Relaxed crystal structures

TlAl2F7 (Cmcm), relaxed in r2SCAN+rVV10:
{"group": "Cmcm", "cell": {"a": 3.619, "b": 21.211, "c": 6.881}, "sites": [["Tl", "4c", 0, 0.3125, 0.25], ["Al", "4a", 0, 0, 0], ["Al", "4c", 0, 0.1441, 0.25], ["F", "4b", 0, 0.5, 0], ["F", "4c", 0, 0.6392, 0.25], ["F", "4c", 0, 0.9763, 0.25], ["F", "8f", 0, 0.0816, 0.065], ["F", "8f", 0, 0.201, 0.064]]}

TlAl2F7 (Pmma), relaxed in r2SCAN+rVV10:
{"group": "Pmma", "cell": {"a": 6.891, "b": 3.605, "c": 11.059}, "sites": [["Tl", "2f", 0.25, 0.5, 0.5715], ["Al", "2a", 0, 0, 0], ["Al", "2e", 0.25, 0, 0.2752], ["F", "2b", 0, 0.5, 0], ["F", "2f", 0.25, 0.5, 0.27], ["F", "2e", 0.25, 0, 0.9552], ["F", "4i", 0.0656, 0, 0.1567], ["F", "4i", 0.0658, 0, 0.3866]]}

TlSc2F7 (C2/m), relaxed in r2SCAN+rVV10:
{"group": "C2/m", "cell": {"a": 22.014, "b": 4.014, "c": 7.517, "beta": 100.8}, "sites": [["Tl", "4i", 0.671, 0, 0.7923], ["Sc", "2a", 0, 0, 0], ["Sc", "2c", 0, 0, 0.5], ["Sc", "4i", 0.1626, 0, 0.337], ["F", "2b", 0, 0.5, 0], ["F", "2d", 0, 0.5, 0.5], ["F", "4i", 0.6548, 0, 0.3444], ["F", "4i", 0.9684, 0, 0.2328], ["F", "4i", 0.0885, 0, 0.1233], ["F", "4i", 0.0885, 0, 0.4758], ["F", "4i", 0.2146, 0, 0.1507], ["F", "4i", 0.2105, 0, 0.5869]]}

TlV2F7 (P-1), relaxed in r2SCAN+rVV10:
{"group": "P-1", "cell": {"a": 7.071, "b": 7.509, "c": 10.755, "alpha": 99.24, "beta": 98.16, "gamma": 90.22}, "sites": [["Tl", "2i", 0.1847, 0.1799, 0.6696], ["Tl", "2i", 0.1884, 0.6727, 0.6662], ["V", "1a", 0, 0, 0], ["V", "1c", 0, 0.5, 0], ["V", "1d", 0.5, 0, 0], ["V", "1e", 0.5, 0.5, 0], ["V", "2i", 0.324, 0.5722, 0.3131], ["V", "2i", 0.3266, 0.0724, 0.3139], ["F", "2i", 0.0243, 0.24, 0.9586], ["F", "2i", 0.1167, 0.4989, 0.1713], ["F", "2i", 0.118, 0.0811, 0.1714], ["F", "2i", 0.1462, 0.1425, 0.4228], ["F", "2i", 0.1471, 0.5502, 0.4229], ["F", "2i", 0.24, 0.5403, 0.9345], ["F", "2i", 0.2395, 0.9313, 0.9329], ["F", "2i", 0.2463, 0.8239, 0.3192], ["F", "2i", 0.4, 0.3198, 0.2991], ["F", "2i", 0.4323, 0.2565, 0.027], ["F", "2i", 0.4316, 0.9365, 0.5954], ["F", "2i", 0.448, 0.3657, 0.5844], ["F", "2i", 0.4593, 0.9742, 0.168], ["F", "2i", 0.4655, 0.5994, 0.1711]]}

TlGa2F7 (C2/m), relaxed in r2SCAN+rVV10:
{"group": "C2/m", "cell": {"a": 21.237, "b": 3.779, "c": 7.064, "beta": 99.24}, "sites": [["Tl", "4i", 0.6687, 0, 0.7974], ["Ga", "2a", 0, 0, 0], ["Ga", "2c", 0, 0, 0.5], ["Ga", "4i", 0.1561, 0, 0.3234], ["F", "2b", 0, 0.5, 0], ["F", "2d", 0, 0.5, 0.5], ["F", "4i", 0.6481, 0, 0.3215], ["F", "4i", 0.9705, 0, 0.2357], ["F", "4i", 0.0865, 0, 0.1072], ["F", "4i", 0.0856, 0, 0.4737], ["F", "4i", 0.2105, 0, 0.146], ["F", "4i", 0.2059, 0, 0.5602]]}

TlGaAlF7 (C2/m), relaxed in r2SCAN+rVV10:
{"group": "C2/m", "cell": {"a": 20.946, "b": 3.7, "c": 6.879, "beta": 99.06}, "sites": [["Tl", "4i", 0.666, 0, 0.8101], ["Al", "2a", 0, 0, 0], ["Al", "2c", 0, 0, 0.5], ["Ga", "4i", 0.155, 0, 0.3238], ["F", "2b", 0, 0.5, 0], ["F", "2d", 0, 0.5, 0.5], ["F", "4i", 0.6451, 0, 0.3177], ["F", "4i", 0.9767, 0, 0.2387], ["F", "4i", 0.0841, 0, 0.0994], ["F", "4i", 0.0833, 0, 0.4796], ["F", "4i", 0.2102, 0, 0.1403], ["F", "4i", 0.2061, 0, 0.5648]]}

TlCr2F7 (C2/m), relaxed in r2SCAN+rVV10:
{"group": "C2/m", "cell": {"a": 21.641, "b": 3.802, "c": 7.146, "beta": 98.06}, "sites": [["Tl", "4i", 0.6737, 0, 0.7816], ["Cr", "2a", 0, 0, 0], ["Cr", "2c", 0, 0, 0.5], ["Cr", "4i", 0.1517, 0, 0.3145], ["F", "2b", 0, 0.5, 0], ["F", "2d", 0, 0.5, 0.5], ["F", "4i", 0.6479, 0, 0.3157], ["F", "4i", 0.9714, 0, 0.2381], ["F", "4i", 0.0861, 0, 0.097], ["F", "4i", 0.0853, 0, 0.473], ["F", "4i", 0.2101, 0, 0.146], ["F", "4i", 0.2047, 0, 0.5429]]}

TlAlCrF7 (Cmcm), relaxed in r2SCAN+rVV10:
{"group": "Cmcm", "cell": {"a": 3.729, "b": 21.675, "c": 6.935}, "sites": [["Tl", "4c", 0, 0.3119, 0.25], ["Al", "4a", 0, 0, 0], ["Cr", "4c", 0, 0.1437, 0.25], ["F", "4b", 0, 0.5, 0], ["F", "4c", 0, 0.6406, 0.25], ["F", "4c", 0, 0.9816, 0.25], ["F", "8f", 0, 0.0808, 0.0492], ["F", "8f", 0, 0.2037, 0.0579]]}

TlAlCrF7 (P-1), relaxed in r2SCAN+rVV10:
{"group": "P-1", "cell": {"a": 5.116, "b": 5.005, "c": 9.882, "alpha": 89.88, "beta": 88.34, "gamma": 89.9}, "sites": [["Tl", "2i", 0.2507, 0.7268, 0.4985], ["Al", "2i", 0.2631, 0.2467, 0.1811], ["Cr", "2i", 0.7628, 0.7519, 0.178], ["F", "2i", 0.4524, 0.5475, 0.2173], ["F", "2i", 0.9649, 0.438, 0.2177], ["F", "2i", 0.074, 0.9525, 0.1416], ["F", "2i", 0.561, 0.0641, 0.1415], ["F", "2i", 0.2496, 0.3541, 0.0081], ["F", "2i", 0.2723, 0.1618, 0.3541], ["F", "2i", 0.7707, 0.834, 0.3616]]}

TlAlCrF7 (Pc), relaxed in r2SCAN+rVV10:
{"group": "Pc", "cell": {"a": 9.884, "b": 5.003, "c": 5.117, "beta": 88.36}, "sites": [["Tl", "2a", 0.497, 0.7266, 0.25], ["Al", "2a", 0.1839, 0.2473, 0.2613], ["Cr", "2a", 0.8248, 0.2472, 0.2346], ["F", "2a", 0.2178, 0.5267, 0.4838], ["F", "2a", 0.1493, 0.9729, 0.0387], ["F", "2a", 0.3579, 0.1688, 0.2594], ["F", "2a", 0.0107, 0.3526, 0.2607], ["F", "2a", 0.7813, 0.4293, 0.5543], ["F", "2a", 0.8674, 0.0731, 0.9137], ["F", "2a", 0.6425, 0.1574, 0.216]]}
